Relaxed point defects in In2O3 (Ia-3)

Each is one defect in a periodic cell, named by the atoms that it adds and removes. Nearby atoms may have rearranged, and its site needn't be the most stable one. Unless it was free, the lattice is the bulk crystal's, which may come from another functional.

N in place of one O atom (In32NO47, charge -1), loosely relaxed in r2SCAN:
80
Lattice="0 0 -10.1578 0 10.1578 0 10.1578 0 0" pbc="T T T"
In 2.534 2.884 -10.15
In 0 10.155 -10.152
O 3.672 1.348 -9.183
O 6.505 3.737 -9.196
O 1.421 6.419 -9.196
O 8.724 8.813 -9.183
O 9.18 1.429 -8.82
O 0.96 3.667 -8.82
O 6.046 6.503 -8.825
O 4.109 8.733 -8.83
O 6.416 0.965 -8.738
O 3.742 4.114 -8.737
O 8.815 6.054 -8.744
O 1.344 9.168 -8.737
In 5.079 2.535 -7.956
In 0 7.625 -7.954
In 2.881 0.004 -7.625
In 7.966 0.01 -7.616
In 2.191 5.079 -7.627
In 7.278 5.08 -7.628
In 0.009 2.534 -7.282
In 5.08 7.624 -7.284
O 1.329 0.963 -6.58
O 8.821 4.117 -6.525
O 3.741 6.049 -6.518
O 6.424 9.187 -6.511
O 4.099 1.436 -6.409
O 6.055 3.659 -6.429
O 0.966 6.499 -6.43
O 9.202 8.758 -6.411
O 8.711 1.355 -6.077
O 1.438 3.747 -6.073
O 6.506 6.423 -6.057
O 3.664 8.815 -6.061
In 5.089 0.006 -5.084
In 7.631 2.89 -5.084
In 0.009 5.063 -5.086
In 5.078 5.076 -5.088
In 2.542 7.265 -5.09
In 7.63 7.967 -5.084
In 0.006 0.048 -5.037
In 2.495 2.174 -5.033
O 6.54 1.34 -4.116
O 3.67 3.737 -4.124
O 8.739 6.42 -4.129
O 1.424 8.754 -4.128
N 0.983 1.416 -3.726
O 9.156 3.695 -3.749
O 6.411 4.115 -3.659
O 1.346 6.015 -3.661
O 4.112 6.498 -3.744
O 6.048 8.724 -3.744
O 3.822 0.941 -3.636
O 8.799 9.16 -3.645
In 5.087 2.532 -2.896
In 0.012 7.611 -2.9
In 2.166 0.037 -2.56
In 2.885 5.056 -2.551
In 7.963 5.082 -2.552
In 7.28 10.155 -2.542
In 0.019 2.515 -2.234
In 5.062 7.628 -2.205
O 8.8 0.951 -1.401
O 1.349 4.116 -1.414
O 6.418 6.051 -1.435
O 9.183 6.504 -1.352
O 3.714 9.194 -1.435
O 6.05 1.426 -1.344
O 4.117 3.647 -1.344
O 0.956 8.721 -1.342
O 8.744 3.727 -0.987
O 3.653 6.417 -0.978
O 6.489 8.814 -0.971
O 1.424 1.334 -0.869
In 5.066 0.008 -0.016
In 7.624 2.192 -0.008
In -0.001 5.076 -0.014
In 5.079 5.076 -0.011
In 7.618 7.278 -0.011
In 2.527 7.963 -0.017

N in place of one O atom (In32NO47, charge +1), loosely relaxed in r2SCAN:
80
Lattice="0 0 -10.1578 0 10.1578 0 10.1578 0 0" pbc="T T T"
In 2.567 2.888 -10.152
In 5.087 -0.001 -10.13
In 5.066 5.085 -10.14
In 7.597 7.289 -10.124
In 2.556 7.947 -10.113
In 10.156 10.119 -10.135
O 3.653 1.346 -9.182
O 6.515 3.745 -9.203
O 1.409 6.429 -9.181
O 8.727 8.809 -9.169
O 9.192 1.437 -8.868
O 0.956 3.653 -8.872
O 6.036 6.508 -8.8
O 4.107 8.747 -8.789
O 6.41 0.981 -8.733
O 3.745 4.115 -8.734
O 8.813 6.048 -8.738
O 1.34 9.183 -8.724
In 5.07 2.541 -7.954
In 10.148 7.631 -7.938
In 2.219 5.121 -7.653
In 2.864 0.02 -7.604
In 7.272 5.087 -7.621
In 7.931 10.138 -7.642
In 10.151 2.549 -7.315
In 5.073 7.632 -7.256
O 1.316 0.98 -6.52
O 8.808 4.126 -6.502
O 3.743 6.073 -6.495
O 6.399 9.191 -6.49
O 4.086 1.453 -6.399
O 6.033 3.671 -6.433
O 0.989 6.552 -6.415
O 9.17 8.737 -6.393
O 8.659 1.338 -6.165
O 1.457 3.795 -6.164
O 6.516 6.423 -6.034
O 3.631 8.838 -6.031
In 7.592 2.829 -5.162
In 5.037 0.012 -5.076
In 10.076 0.082 -5.077
In 2.482 2.277 -5.101
In 0.054 5.078 -5.144
In 5.094 5.095 -5.084
In 2.536 7.315 -5.071
In 7.609 7.952 -5.073
O 6.459 1.336 -4.112
O 9.609 3.152 -4.093
O 3.703 3.759 -4.114
O 8.751 6.308 -4.101
O 1.397 8.934 -4.082
N 0.51 1.977 -3.986
O 3.598 1.007 -3.65
O 6.559 4.077 -3.68
O 1.342 6.075 -3.664
O 4.112 6.512 -3.734
O 6.02 8.741 -3.733
O 8.788 9.145 -3.643
In 5.073 2.542 -2.889
In 10.154 7.622 -2.882
In 2.886 5.086 -2.542
In 7.9 5.162 -2.491
In 2.261 10.067 -2.467
In 7.257 10.148 -2.533
In 5.074 7.62 -2.185
In 0.035 2.493 -1.999
O 8.806 0.934 -1.391
O 6.033 1.419 -1.352
O 4.119 3.663 -1.351
O 1.346 4.119 -1.41
O 6.385 6.067 -1.398
O 3.773 9.161 -1.381
O 9.166 6.526 -1.334
O 0.98 8.697 -1.322
O 8.714 3.75 -1.085
O 1.491 1.275 -0.982
O 3.641 6.414 -0.961
O 6.506 8.819 -0.956
In 7.596 2.195 -0.009
In 10.156 5.106 -0.005

N in place of one O atom (In32NO47, charge +3, atomic moments summing to 1.5 μB), loosely relaxed in r2SCAN:
80
Lattice="0 0 -10.1578 0 10.1578 0 10.1578 0 0" pbc="T T T"
In 7.565 2.197 -10.152
In 2.582 2.898 -10.148
In 5.05 5.102 -10.133
In 10.15 5.14 -10.143
In 7.58 7.292 -10.112
In 2.565 7.955 -10.112
In 5.097 10.147 -10.132
In 10.152 10.105 -10.137
O 3.639 1.337 -9.199
O 6.51 3.756 -9.202
O 1.416 6.434 -9.188
O 8.727 8.812 -9.185
O 9.192 1.44 -8.856
O 0.951 3.653 -8.855
O 6.036 6.505 -8.795
O 4.109 8.745 -8.795
O 6.413 0.979 -8.733
O 3.733 4.114 -8.733
O 8.811 6.034 -8.71
O 1.335 9.213 -8.709
In 5.072 2.545 -8.009
In 10.152 7.625 -7.989
In 2.228 5.127 -7.652
In 7.918 10.123 -7.65
In 2.883 0.006 -7.615
In 7.263 5.088 -7.614
In 10.148 2.549 -7.302
In 5.072 7.625 -7.265
O 4.152 1.418 -6.453
O 5.987 3.678 -6.459
O 3.748 6.062 -6.487
O 6.397 9.188 -6.487
O 1.352 1.008 -6.407
O 8.787 4.086 -6.394
O 1.017 6.59 -6.447
O 9.132 8.664 -6.443
O 8.717 1.3 -6.095
O 1.424 3.795 -6.093
O 6.52 6.415 -6.034
O 3.624 8.836 -6.035
In 2.679 2.323 -5.232
In 7.457 2.766 -5.242
In 0.031 5.213 -5.213
In 10.112 10.043 -5.204
In 5.112 5.119 -5.071
In 2.564 7.303 -5.069
In 7.582 7.948 -5.069
In 5.032 10.131 -5.07
O 6.424 1.318 -4.112
O 3.724 3.772 -4.11
O 8.745 6.325 -4.091
O 1.401 8.922 -4.088
N 0.444 2.059 -3.991
O 9.721 3.009 -4.022
O 3.551 1.041 -3.693
O 6.599 4.047 -3.699
O 1.325 6.068 -3.679
O 4.114 6.516 -3.727
O 6.03 8.732 -3.727
O 8.817 9.176 -3.675
In 5.074 2.545 -2.865
In 10.152 7.623 -2.858
In 2.885 5.106 -2.539
In 7.858 5.203 -2.485
In 2.288 10.045 -2.481
In 7.259 10.142 -2.539
In 5.072 7.625 -2.175
In 10.157 2.54 -1.775
O 8.821 0.954 -1.41
O 6.042 1.417 -1.354
O 4.106 3.673 -1.353
O 1.327 4.131 -1.411
O 6.362 6.076 -1.39
O 3.784 9.171 -1.387
O 9.152 6.536 -1.324
O 0.99 8.711 -1.323
O 8.663 3.792 -1.059
O 1.491 1.29 -1.036
O 3.628 6.422 -0.964
O 6.518 8.826 -0.962

N in place of one O atom (In32NO47, atomic moments summing to 0.7 μB), loosely relaxed in r2SCAN:
80
Lattice="0 0 -10.1578 0 10.1578 0 10.1578 0 0" pbc="T T T"
In 2.544 7.949 -10.156
In 10.154 10.147 -10.156
O 3.663 1.342 -9.194
O 6.505 3.734 -9.194
O 1.424 6.418 -9.189
O 8.729 8.811 -9.185
O 9.186 1.422 -8.827
O 0.97 3.652 -8.832
O 6.047 6.501 -8.821
O 4.113 8.731 -8.819
O 6.418 0.966 -8.734
O 3.741 4.109 -8.737
O 8.818 6.048 -8.736
O 1.343 9.177 -8.744
In 5.081 2.538 -7.963
In 0 7.619 -7.961
In 2.882 -0.001 -7.631
In 7.959 -0.001 -7.621
In 2.2 5.086 -7.629
In 7.276 5.078 -7.625
In 10.155 2.543 -7.293
In 5.081 7.619 -7.279
O 1.333 0.973 -6.564
O 8.816 4.11 -6.515
O 3.742 6.05 -6.508
O 6.419 9.187 -6.504
O 4.111 1.423 -6.419
O 6.047 3.656 -6.427
O 0.974 6.516 -6.42
O 9.192 8.736 -6.419
O 8.722 1.345 -6.064
O 1.426 3.758 -6.079
O 6.508 6.421 -6.053
O 3.65 8.818 -6.055
In 0.002 0.003 -5.092
In 2.542 2.217 -5.108
In 7.615 2.88 -5.089
In 0.002 5.078 -5.092
In 5.087 5.082 -5.083
In 2.545 7.275 -5.08
In 7.618 7.961 -5.081
In 5.069 10.151 -5.08
O 6.49 1.338 -4.116
O 3.673 3.741 -4.122
O 8.734 6.412 -4.117
O 1.441 8.823 -4.093
N 0.937 1.515 -3.793
O 9.19 3.648 -3.758
O 6.427 4.107 -3.658
O 1.343 6.046 -3.66
O 4.112 6.502 -3.74
O 6.041 8.731 -3.74
O 8.81 9.174 -3.657
O 3.72 0.957 -3.64
In 5.077 2.538 -2.888
In 10.157 7.613 -2.888
In 2.883 5.07 -2.548
In 7.964 5.076 -2.547
In 2.213 10.13 -2.516
In 7.276 10.154 -2.544
In 10.153 2.55 -2.17
In 5.084 7.609 -2.198
O 8.809 0.959 -1.411
O 1.348 4.116 -1.412
O 6.424 6.041 -1.429
O 3.744 9.173 -1.417
O 6.045 1.419 -1.348
O 4.112 3.65 -1.347
O 9.188 6.5 -1.346
O 0.966 8.72 -1.339
O 1.445 1.316 -0.968
O 8.731 3.737 -0.974
O 3.656 6.412 -0.974
O 6.505 8.811 -0.973
In 7.614 2.191 -0.004
In 2.546 2.882 -0.002
In 0.001 5.082 -0.001
In 5.081 5.075 -0.005
In 7.618 7.271 -0.003
In 5.085 10.153 -0.001

N in place of one O atom (In32NO47, charge +2, atomic moments summing to 0.8 μB), loosely relaxed in r2SCAN:
80
Lattice="0 0 -10.1578 0 10.1578 0 10.1578 0 0" pbc="T T T"
In 10.151 5.124 -10.155
In 10.154 10.12 -10.15
In 5.056 5.095 -10.129
In 7.587 7.293 -10.109
In 2.559 7.955 -10.106
In 5.088 10.156 -10.124
O 3.632 1.342 -9.191
O 6.516 3.753 -9.2
O 1.408 6.436 -9.182
O 8.731 8.814 -9.178
O 9.194 1.441 -8.876
O 0.95 3.653 -8.873
O 6.037 6.506 -8.789
O 4.104 8.75 -8.785
O 6.409 0.985 -8.731
O 3.735 4.112 -8.735
O 8.812 6.04 -8.718
O 1.335 9.213 -8.718
In 5.066 2.545 -7.976
In 10.151 7.635 -7.954
In 2.222 5.125 -7.654
In 2.866 0.018 -7.597
In 7.272 5.085 -7.609
In 7.924 10.131 -7.647
In 10.149 2.547 -7.314
In 5.071 7.63 -7.256
O 3.745 6.068 -6.49
O 6.398 9.188 -6.487
O 1.323 0.998 -6.448
O 4.107 1.442 -6.419
O 6.017 3.67 -6.441
O 8.804 4.104 -6.433
O 1 6.567 -6.426
O 9.152 8.707 -6.409
O 8.678 1.32 -6.15
O 1.447 3.795 -6.143
O 6.518 6.418 -6.028
O 3.627 8.84 -6.028
In 7.533 2.79 -5.194
In 0.057 5.13 -5.163
In 2.574 2.305 -5.141
In 5.103 5.104 -5.078
In 2.547 7.309 -5.069
In 7.597 7.946 -5.067
In 5.038 10.154 -5.074
In 10.071 10.153 -5.11
O 6.449 1.324 -4.107
N 0.499 1.988 -4.054
O 9.705 3.027 -4.103
O 3.722 3.768 -4.105
O 8.754 6.305 -4.094
O 1.396 8.92 -4.082
O 3.594 1.017 -3.664
O 6.583 4.06 -3.686
O 1.34 6.069 -3.665
O 4.116 6.515 -3.728
O 6.021 8.735 -3.727
O 8.792 9.139 -3.643
In 5.079 2.543 -2.873
In 10.156 7.616 -2.867
In 2.892 5.098 -2.537
In 7.867 5.198 -2.486
In 2.283 10.045 -2.485
In 7.254 10.14 -2.532
In 5.069 7.626 -2.175
In 0.009 2.533 -1.936
O 8.821 0.959 -1.424
O 1.329 4.125 -1.424
O 6.368 6.077 -1.386
O 3.777 9.168 -1.376
O 6.04 1.418 -1.348
O 4.113 3.668 -1.348
O 9.156 6.535 -1.323
O 0.988 8.707 -1.322
O 1.477 1.299 -1.059
O 8.688 3.773 -1.092
O 3.631 6.419 -0.956
O 6.51 8.825 -0.95
In 7.583 2.201 -0.005
In 2.567 2.892 -0.001

Mn in place of one In atom (In31MnO48, charge +4, atomic moments summing to 3.8 μB), loosely relaxed in r2SCAN:
80
Lattice="0 0 -10.1578 0 10.1578 0 10.1578 0 0" pbc="T T T"
Mn 0.004 0.003 -10.152
In 7.653 2.154 -10.129
In 2.515 2.861 -10.121
O 8.88 8.922 -9.375
O 3.69 1.358 -9.201
O 6.527 3.731 -9.183
O 1.424 6.475 -9.198
O 9.371 1.275 -8.922
O 1.231 9.377 -8.883
O 0.962 3.695 -8.799
O 8.815 6.118 -8.752
O 6.056 6.525 -8.837
O 4.036 8.75 -8.819
O 6.467 0.961 -8.734
O 3.737 4.117 -8.729
In 5.096 2.545 -7.952
In 0.029 7.653 -8.001
In 7.998 10.131 -7.658
In 2.862 0.039 -7.645
In 2.204 5.097 -7.611
In 7.297 5.1 -7.63
In 0.035 2.516 -7.3
In 5.052 7.626 -7.298
O 1.359 0.963 -6.468
O 8.836 4.099 -6.526
O 3.734 6.063 -6.493
O 9.192 8.732 -6.477
O 6.425 9.177 -6.53
O 4.114 1.431 -6.422
O 6.065 3.671 -6.426
O 0.975 6.527 -6.431
O 8.752 1.34 -6.119
O 6.489 6.423 -6.069
O 3.632 8.836 -6.064
O 1.426 3.737 -6.037
In 0 0 -5.083
In 5.076 0.002 -5.081
In 2.549 2.206 -5.06
In 7.623 2.86 -5.108
In 5.076 5.081 -5.085
In 10.156 5.081 -5.082
In 2.53 7.295 -5.063
In 7.607 7.951 -5.1
O 6.524 1.323 -4.101
O 3.672 3.736 -4.1
O 8.727 6.421 -4.12
O 1.406 8.817 -4.05
O 0.961 1.426 -3.685
O 9.172 3.63 -3.732
O 6.421 4.095 -3.673
O 4.091 6.49 -3.739
O 6.041 8.729 -3.739
O 8.799 9.195 -3.696
O 3.727 0.978 -3.631
O 1.32 6.059 -3.636
In 5.099 2.529 -2.864
In 10.124 7.642 -2.862
In 7.947 5.062 -2.55
In 2.155 0.026 -2.504
In 2.861 5.055 -2.536
In 7.297 10.122 -2.518
In 10.125 2.5 -2.157
In 5.059 7.609 -2.212
O 1.339 4.035 -1.412
O 6.418 6.039 -1.43
O 9.193 6.462 -1.363
O 3.692 9.194 -1.431
O 8.924 0.782 -1.275
O 6.12 1.409 -1.346
O 4.095 3.632 -1.326
O 0.799 8.875 -1.245
O 8.729 3.684 -0.966
O 3.628 6.425 -0.981
O 6.468 8.797 -0.964
O 1.27 1.231 -0.776
In 5.078 0.002 -0.005
In 5.075 5.076 -0.003
In 10.157 5.077 -0.002
In 7.641 7.295 -0.038
In 2.501 8.003 -0.036

Mn in place of one In atom (In31MnO48, charge +2, atomic moments summing to 3.8 μB), loosely relaxed in r2SCAN:
80
Lattice="0 0 -10.1578 0 10.1578 0 10.1578 0 0" pbc="T T T"
In 7.651 2.158 -10.132
In 2.519 2.868 -10.127
O 8.879 8.913 -9.366
O 3.685 1.356 -9.203
O 6.526 3.732 -9.185
O 1.424 6.469 -9.199
O 9.366 1.278 -8.916
O 1.243 9.367 -8.882
O 0.956 3.687 -8.804
O 6.054 6.528 -8.835
O 4.042 8.747 -8.817
O 6.468 0.961 -8.735
O 3.734 4.117 -8.729
O 8.813 6.113 -8.75
In 5.096 2.548 -7.958
In 0.027 7.653 -8.002
In 7.998 10.128 -7.655
In 2.868 0.032 -7.639
In 2.2 5.096 -7.611
In 7.285 5.1 -7.627
In 0.031 2.521 -7.292
In 5.056 7.624 -7.289
O 1.355 0.957 -6.474
O 8.831 4.103 -6.53
O 3.734 6.058 -6.496
O 9.195 8.731 -6.471
O 6.424 9.182 -6.53
O 4.116 1.431 -6.424
O 6.059 3.665 -6.425
O 0.974 6.527 -6.429
O 8.747 1.342 -6.116
O 6.491 6.422 -6.061
O 3.629 8.832 -6.057
O 1.429 3.735 -6.042
In 5.078 0 -5.082
In 10.156 -0.001 -5.081
In 2.549 2.202 -5.064
In 7.623 2.87 -5.103
In 5.077 5.078 -5.082
In 10.156 5.079 -5.081
In 2.532 7.286 -5.06
In 7.606 7.955 -5.098
O 6.527 1.325 -4.106
O 3.664 3.735 -4.102
O 8.726 6.422 -4.12
O 1.409 8.814 -4.049
O 0.961 1.425 -3.691
O 9.181 3.63 -3.735
O 6.421 4.098 -3.668
O 4.097 6.492 -3.738
O 6.039 8.727 -3.738
O 8.8 9.2 -3.688
O 3.73 0.975 -3.633
O 1.324 6.054 -3.632
In 5.099 2.533 -2.874
In 10.125 7.637 -2.87
In 7.954 5.061 -2.552
In 2.156 0.027 -2.508
In 2.87 5.057 -2.536
In 7.287 10.125 -2.523
In 10.126 2.504 -2.161
In 5.06 7.609 -2.205
O 1.342 4.043 -1.413
O 6.421 6.041 -1.433
O 9.199 6.471 -1.358
O 3.689 9.196 -1.428
O 8.912 0.793 -1.281
O 6.111 1.41 -1.346
O 4.102 3.629 -1.328
O 0.794 8.878 -1.248
O 8.731 3.689 -0.964
O 3.629 6.425 -0.978
O 6.47 8.802 -0.959
O 1.276 1.244 -0.793
Mn 0 0.002 -0.001
In 5.078 0 -0.002
In 5.078 5.079 -0.002
In 10.157 5.078 -0.002
In 7.636 7.29 -0.035
In 2.504 8 -0.033

Mn in place of one In atom (In31MnO48, atomic moments summing to 3.8 μB), loosely relaxed in r2SCAN:
80
Lattice="0 0 -10.1578 0 10.1578 0 10.1578 0 0" pbc="T T T"
In 5.077 5.087 -10.156
In 0.025 0.025 -10.15
In 5.052 0.039 -10.136
In 7.619 7.29 -10.147
In 2.56 7.999 -10.123
O 3.622 1.359 -9.206
O 6.492 3.745 -9.189
O 1.418 6.461 -9.181
O 8.785 8.821 -9.19
O 9.195 1.431 -8.823
O 0.965 3.674 -8.826
O 6.014 6.548 -8.816
O 6.437 0.977 -8.737
O 3.733 4.126 -8.738
O 8.803 6.056 -8.729
O 4.019 8.884 -8.703
O 1.416 9.274 -8.646
In 5.04 2.51 -7.976
In 0.015 7.624 -7.949
In 2.193 5.078 -7.621
In 7.254 5.078 -7.62
Mn 2.799 10.142 -7.623
In 7.972 10.156 -7.621
In 0.021 2.528 -7.294
In 5.041 7.647 -7.262
O 1.426 0.874 -6.602
O 4.038 1.287 -6.523
O 8.806 4.099 -6.515
O 3.733 6.034 -6.501
O 6.437 9.18 -6.504
O 6.02 3.615 -6.426
O 0.965 6.481 -6.416
O 9.195 8.725 -6.419
O 8.789 1.333 -6.054
O 1.422 3.692 -6.061
O 6.493 6.413 -6.052
O 3.618 8.804 -6.037
In 2.569 2.153 -5.124
In 7.622 2.866 -5.095
In 5.077 5.069 -5.084
In 10.155 5.062 -5.083
In 2.543 7.269 -5.074
In 7.617 7.952 -5.075
In 0.029 10.129 -5.094
In 5.056 10.124 -5.105
O 6.495 1.326 -4.142
O 3.651 3.717 -4.135
O 8.736 6.414 -4.109
O 1.423 8.804 -4.081
O 0.983 1.418 -3.784
O 3.746 0.958 -3.669
O 9.185 3.645 -3.746
O 6.426 4.103 -3.665
O 1.339 6.038 -3.657
O 4.117 6.488 -3.724
O 6.048 8.725 -3.73
O 8.819 9.185 -3.654
In 5.081 2.536 -2.898
In 0.003 7.617 -2.869
In 2.204 -0.001 -2.542
In 7.269 -0.001 -2.541
In 2.885 5.078 -2.542
In 7.958 5.078 -2.542
In 0.004 2.538 -2.217
In 5.08 7.622 -2.184
O 8.819 0.971 -1.43
O 6.05 1.432 -1.353
O 4.117 3.67 -1.36
O 1.339 4.117 -1.429
O 6.425 6.055 -1.419
O 3.743 9.197 -1.408
O 9.184 6.511 -1.338
O 0.979 8.738 -1.304
O 1.423 1.351 -1.002
O 8.736 3.742 -0.976
O 3.651 6.44 -0.948
O 6.49 8.832 -0.938
In 7.617 2.206 -0.007
In 2.544 2.889 -0.01
In 10.154 5.091 -0.002

Mn in place of one In atom (In31MnO48, charge +1, atomic moments summing to 2.9 μB), loosely relaxed in r2SCAN:
80
Lattice="0 0 -10.1578 0 10.1578 0 10.1578 0 0" pbc="T T T"
In 7.653 2.162 -10.139
In 2.528 2.875 -10.135
O 8.885 8.915 -9.378
O 3.688 1.357 -9.213
O 6.531 3.735 -9.196
O 1.427 6.471 -9.206
O 9.369 1.278 -8.921
O 1.249 9.368 -8.89
O 0.957 3.688 -8.813
O 8.816 6.116 -8.757
O 6.056 6.532 -8.84
O 4.048 8.749 -8.823
O 6.473 0.962 -8.744
O 3.737 4.118 -8.734
In 5.1 2.554 -7.966
In 0.032 7.652 -8.007
In 8.001 10.132 -7.659
In 2.877 0.034 -7.642
In 2.203 5.097 -7.614
In 7.283 5.101 -7.632
In 0.034 2.527 -7.295
In 5.061 7.624 -7.29
O 1.357 0.956 -6.482
O 8.833 4.107 -6.539
O 3.738 6.058 -6.504
O 9.2 8.736 -6.481
O 6.428 9.188 -6.538
O 4.12 1.434 -6.434
O 6.06 3.665 -6.432
O 0.974 6.529 -6.434
O 8.751 1.346 -6.122
O 1.434 3.735 -6.05
O 6.498 6.424 -6.066
O 3.631 8.833 -6.061
In 0.003 0.001 -5.088
In 5.082 0.002 -5.089
In 2.556 2.202 -5.071
In 7.625 2.878 -5.109
In 0.002 5.081 -5.088
In 5.082 5.08 -5.088
In 2.539 7.282 -5.067
In 7.608 7.959 -5.106
O 6.532 1.328 -4.115
O 3.665 3.737 -4.11
O 8.728 6.426 -4.126
O 1.413 8.815 -4.055
O 0.965 1.425 -3.697
O 9.189 3.632 -3.743
O 6.426 4.102 -3.672
O 4.103 6.497 -3.744
O 6.044 8.728 -3.743
O 8.806 9.205 -3.695
O 3.736 0.973 -3.64
O 1.331 6.053 -3.637
In 5.102 2.537 -2.886
In 10.129 7.634 -2.884
In 7.96 5.063 -2.562
In 2.163 0.029 -2.517
In 2.881 5.06 -2.544
In 7.287 10.129 -2.534
In 10.132 2.509 -2.17
In 5.065 7.606 -2.21
O 6.115 1.412 -1.354
O 1.347 4.045 -1.419
O 6.427 6.043 -1.442
O 9.208 6.474 -1.364
O 3.691 9.198 -1.433
O 8.915 0.794 -1.287
O 4.109 3.629 -1.336
O 0.795 8.882 -1.256
O 8.737 3.691 -0.971
O 3.634 6.426 -0.98
O 6.476 8.805 -0.963
O 1.279 1.246 -0.799
Mn 0.003 0.002 -0.01
In 5.082 0.002 -0.01
In 0.003 5.081 -0.009
In 5.082 5.08 -0.009
In 7.636 7.286 -0.042
In 2.511 7.999 -0.038

Mn in place of one In atom (In31MnO48, charge +3, atomic moments summing to 1 μB), loosely relaxed in r2SCAN:
80
Lattice="0 0 -10.1578 0 10.1578 0 10.1578 0 0" pbc="T T T"
In 2.482 2.918 -10.154
In 5.14 10.106 -10.149
O 6.49 3.723 -9.162
O 1.426 6.492 -9.164
O 8.818 8.815 -9.18
O 3.313 1.116 -8.865
O 6.029 6.507 -8.857
O 9.182 1.417 -8.827
O 0.954 3.702 -8.825
O 6.372 0.974 -8.725
O 3.73 3.993 -8.715
O 8.806 6.051 -8.733
O 4.052 8.868 -8.736
O 1.499 9.306 -8.566
In 5.109 2.533 -7.894
In 10.136 7.585 -7.921
Mn 2.765 -0.001 -7.62
In 7.973 -0.001 -7.62
In 2.201 5.078 -7.62
In 7.274 5.079 -7.62
In 10.137 2.57 -7.319
In 5.108 7.624 -7.348
O 1.498 0.849 -6.672
O 4.05 1.288 -6.509
O 8.806 4.105 -6.509
O 3.731 6.162 -6.527
O 6.371 9.183 -6.517
O 6.028 3.65 -6.383
O 0.955 6.453 -6.418
O 9.182 8.739 -6.414
O 3.315 9.036 -6.376
O 8.818 1.34 -6.061
O 1.426 3.664 -6.077
O 6.489 6.433 -6.078
In 5.139 0.051 -5.093
In 2.577 2.195 -5.083
In 7.646 2.889 -5.071
In 5.09 5.118 -5.061
In 10.151 5.052 -5.071
In 2.481 7.239 -5.09
In 7.618 7.942 -5.068
In 0.002 10.132 -5.066
O 6.538 1.353 -4.111
O 3.666 3.752 -4.12
O 8.736 6.413 -4.111
O 1.48 8.818 -4.125
O 1.005 1.4 -3.778
O 4.082 6.549 -3.765
O 6.026 8.749 -3.765
O 3.772 0.958 -3.699
O 9.199 3.642 -3.741
O 6.423 4.117 -3.655
O 1.328 6.043 -3.653
O 8.834 9.173 -3.646
In 5.098 2.553 -2.879
In 0.007 7.613 -2.867
In 2.247 -0.001 -2.542
In 7.292 0 -2.542
In 2.875 5.079 -2.542
In 7.966 5.079 -2.542
In 0.006 2.543 -2.218
In 5.098 7.603 -2.204
O 8.833 0.983 -1.436
O 1.327 4.114 -1.431
O 6.423 6.04 -1.429
O 3.772 9.198 -1.385
O 6.025 1.407 -1.319
O 4.081 3.608 -1.32
O 9.201 6.514 -1.343
O 1.005 8.756 -1.304
O 1.48 1.338 -0.958
O 8.737 3.745 -0.972
O 3.667 6.405 -0.964
O 6.539 8.804 -0.972
In 0.003 0.024 -0.017
In 7.617 2.215 -0.016
In 5.091 5.039 -0.023
In 10.151 5.106 -0.013
In 7.646 7.266 -0.013
In 2.576 7.96 -0.001

Cu in place of one In atom (CuIn31O48, atomic moments summing to 1.9 μB), loosely relaxed in r2SCAN:
80
Lattice="0 0 -10.1578 0 10.1578 0 10.1578 0 0" pbc="T T T"
In 7.657 2.155 -10.134
In 2.517 2.864 -10.145
O 8.821 8.866 -9.286
O 3.673 1.35 -9.2
O 6.52 3.729 -9.191
O 1.429 6.442 -9.201
O 9.278 1.342 -8.862
O 0.96 3.674 -8.811
O 6.053 6.518 -8.827
O 4.073 8.737 -8.821
O 1.29 9.287 -8.828
O 6.439 0.959 -8.73
O 3.733 4.11 -8.733
O 8.818 6.082 -8.74
In 5.089 2.542 -7.964
In 0.025 7.659 -8.006
In 8.001 10.132 -7.66
In 2.863 0.015 -7.643
In 2.194 5.091 -7.619
In 7.28 5.089 -7.627
In 0.014 2.521 -7.294
In 5.068 7.624 -7.284
O 1.348 0.961 -6.487
O 8.823 4.104 -6.519
O 3.735 6.053 -6.502
O 6.427 9.189 -6.523
O 4.108 1.427 -6.425
O 6.052 3.657 -6.423
O 0.967 6.521 -6.433
O 9.197 8.728 -6.444
O 8.736 1.338 -6.083
O 6.498 6.421 -6.056
O 3.639 8.825 -6.058
O 1.426 3.735 -6.05
In 5.077 0 -5.081
In 10.156 -0.001 -5.082
In 2.54 2.196 -5.069
In 7.623 2.876 -5.09
In 5.078 5.078 -5.081
In 10.156 5.079 -5.082
In 2.532 7.281 -5.073
In 7.614 7.961 -5.093
O 6.516 1.332 -4.106
O 3.657 3.737 -4.107
O 8.729 6.423 -4.113
O 1.419 8.819 -4.081
O 0.958 1.429 -3.718
O 9.189 3.636 -3.731
O 6.42 4.104 -3.66
O 4.103 6.5 -3.74
O 6.047 8.731 -3.737
O 8.807 9.197 -3.676
O 3.727 0.968 -3.64
O 1.332 6.053 -3.644
In 5.087 2.532 -2.879
In 10.141 7.637 -2.869
In 2.154 0.025 -2.502
In 2.875 5.069 -2.536
In 7.961 5.066 -2.544
In 7.292 10.142 -2.52
In 10.131 2.498 -2.157
In 5.066 7.615 -2.199
O 1.338 4.074 -1.423
O 6.422 6.047 -1.429
O 9.196 6.483 -1.352
O 3.718 9.199 -1.433
O 8.865 0.871 -1.335
O 6.082 1.421 -1.341
O 4.103 3.639 -1.336
O 0.88 8.814 -1.302
O 8.727 3.716 -0.962
O 3.636 6.428 -0.972
O 6.483 8.808 -0.963
O 1.334 1.291 -0.875
Cu -0.001 0.001 -0.002
In 5.077 0 -0.003
In -0.001 5.078 -0.002
In 5.078 5.078 -0.003
In 7.638 7.293 -0.017
In 2.499 8.002 -0.029
